Relaxed structures from a DFT study of H at the Σ5 (310)[001] symmetric tilt grain boundary in fcc Ir

They can include metastable forms and reference structures, such as a clean host or a free molecule. Learned potentials proposed many of the starting structures, and made any amorphous part.

A bicrystal and its third vector (HIr176), relaxed in r2SCAN:
177
Lattice="7.69 6.0794 -0.0058 -7.69 6.0794 -0.0058 0 -0.0262 27.5823" pbc="T T T"
Ir -0.963 2.524 0.597
Ir 2.882 2.525 0.591
Ir -0.963 8.603 0.591
Ir 2.882 8.603 0.592
Ir -6.73 6.669 1.082
Ir -2.886 6.669 1.088
Ir 0.96 6.669 1.089
Ir 4.805 6.669 1.089
Ir -4.808 4.864 1.816
Ir -0.963 4.863 1.816
Ir 2.882 4.864 1.811
Ir -0.963 10.943 1.811
Ir -2.885 3.014 2.321
Ir 0.96 3.015 2.315
Ir -2.885 9.094 2.315
Ir 0.96 9.094 2.315
Ir -0.962 1.22 2.922
Ir -4.808 7.3 2.909
Ir -0.963 7.299 2.916
Ir 2.882 7.298 2.916
Ir -6.73 5.446 3.544
Ir -2.885 5.446 3.544
Ir 0.959 5.445 3.54
Ir 4.805 5.445 3.545
Ir -0.963 3.635 4.193
Ir 2.882 3.635 4.188
Ir -0.962 9.715 4.187
Ir 2.882 9.715 4.186
Ir 0.96 1.822 4.755
Ir -2.885 7.902 4.755
Ir 0.959 7.901 4.754
Ir 4.805 7.901 4.754
Ir -4.808 6.072 5.363
Ir -0.964 6.069 5.366
Ir 2.882 6.069 5.36
Ir 6.728 6.069 5.366
Ir -2.887 4.258 5.979
Ir 0.959 4.257 5.977
Ir 4.805 4.257 5.983
Ir 0.961 10.337 5.974
Ir -0.962 2.415 6.612
Ir 2.882 2.414 6.607
Ir -0.963 8.494 6.606
Ir 2.882 8.495 6.602
Ir -6.73 6.699 7.17
Ir -2.886 6.699 7.175
Ir 0.958 6.699 7.172
Ir 4.806 6.699 7.172
Ir -4.808 4.856 7.807
Ir -0.963 4.856 7.809
Ir 2.882 4.854 7.803
Ir -0.962 10.935 7.803
Ir -2.885 3.045 8.424
Ir 0.959 3.042 8.422
Ir -2.885 9.122 8.422
Ir 0.959 9.124 8.418
Ir -0.962 1.21 9.03
Ir -4.808 7.29 9.021
Ir -0.964 7.289 9.024
Ir 2.882 7.297 9.011
Ir -6.73 5.479 9.601
Ir -2.886 5.479 9.601
Ir 0.96 5.478 9.596
Ir 4.804 5.478 9.602
Ir -0.966 3.668 10.246
Ir 2.882 3.663 10.245
Ir -0.959 9.747 10.24
Ir 2.882 9.749 10.239
Ir 0.96 1.812 10.866
Ir -2.886 7.891 10.866
Ir 0.959 7.898 10.854
Ir 4.805 7.898 10.854
Ir 2.882 6.096 11.413
Ir -4.808 6.099 11.465
Ir -0.963 6.098 11.465
Ir 6.728 6.098 11.466
Ir -2.885 4.248 11.983
Ir 0.95 4.239 11.977
Ir 4.815 4.239 11.983
Ir 0.96 10.327 11.977
Ir -0.966 2.437 12.691
Ir 2.882 2.44 12.691
Ir -0.96 8.516 12.685
Ir 2.882 8.571 12.677
Ir -6.731 6.584 13.193
Ir -2.884 6.584 13.199
Ir 0.942 6.59 13.199
Ir 4.822 6.59 13.199
H 2.879 6.143 13.396
Ir -2.883 3.499 14.388
Ir 0.961 3.498 14.385
Ir -2.886 9.577 14.385
Ir 0.958 9.578 14.382
Ir -4.808 5.435 14.883
Ir -0.964 5.433 14.89
Ir 6.729 5.433 14.89
Ir 2.883 5.404 14.962
Ir 0.962 1.158 15.611
Ir -2.888 7.237 15.611
Ir 0.946 7.244 15.624
Ir 4.818 7.244 15.623
Ir -0.962 3.007 16.121
Ir 2.882 2.984 16.126
Ir -0.963 9.087 16.115
Ir 2.882 9.087 16.111
Ir -2.886 4.801 16.716
Ir 0.954 4.799 16.72
Ir 4.81 4.799 16.725
Ir 0.961 10.88 16.71
Ir -4.808 6.648 17.336
Ir -0.967 6.653 17.343
Ir 6.731 6.653 17.343
Ir 2.882 6.668 17.352
Ir -2.885 2.388 17.997
Ir 0.959 2.384 17.99
Ir -2.885 8.463 17.99
Ir 0.96 8.467 17.991
Ir -4.808 4.198 18.563
Ir -0.964 4.198 18.564
Ir 2.882 4.199 18.559
Ir -0.961 10.278 18.558
Ir -6.73 6.028 19.156
Ir -2.886 6.028 19.161
Ir 0.96 6.031 19.163
Ir 4.805 6.031 19.163
Ir -0.963 1.764 19.785
Ir -4.808 7.841 19.772
Ir -0.963 7.843 19.779
Ir 2.882 7.845 19.785
Ir -2.887 3.606 20.417
Ir 0.959 3.606 20.408
Ir -2.885 9.686 20.408
Ir 0.962 9.686 20.412
Ir -4.808 5.401 20.983
Ir -0.963 5.4 20.982
Ir 2.882 5.4 20.977
Ir 6.728 5.4 20.982
Ir 0.959 1.164 21.605
Ir -2.885 7.244 21.605
Ir 0.96 7.244 21.607
Ir 4.805 7.244 21.607
Ir -0.963 2.977 22.229
Ir 2.882 2.977 22.222
Ir -0.962 9.057 22.223
Ir 2.882 9.057 22.226
Ir -2.885 4.809 22.835
Ir 0.96 4.808 22.827
Ir 4.805 4.808 22.833
Ir 0.96 10.889 22.829
Ir -4.808 6.621 23.389
Ir -0.962 6.621 23.395
Ir 2.882 6.621 23.395
Ir 6.727 6.621 23.395
Ir -2.885 2.353 24.049
Ir 0.96 2.352 24.042
Ir -2.885 8.432 24.042
Ir 0.96 8.432 24.043
Ir -4.808 4.207 24.673
Ir -0.963 4.206 24.672
Ir 2.882 4.206 24.666
Ir -0.962 10.286 24.667
Ir -6.73 6.002 25.274
Ir -2.885 6.002 25.274
Ir 0.96 6.001 25.267
Ir 4.805 6.001 25.273
Ir -0.962 1.771 25.777
Ir -4.808 7.85 25.765
Ir -0.963 7.85 25.772
Ir 2.882 7.85 25.772
Ir -2.885 3.577 26.5
Ir 0.96 3.576 26.492
Ir -2.885 9.656 26.492
Ir 0.96 9.656 26.494
Ir -4.808 5.511 26.997
Ir -0.962 5.511 26.997
Ir 2.882 5.51 26.991
Ir 6.727 5.511 26.997
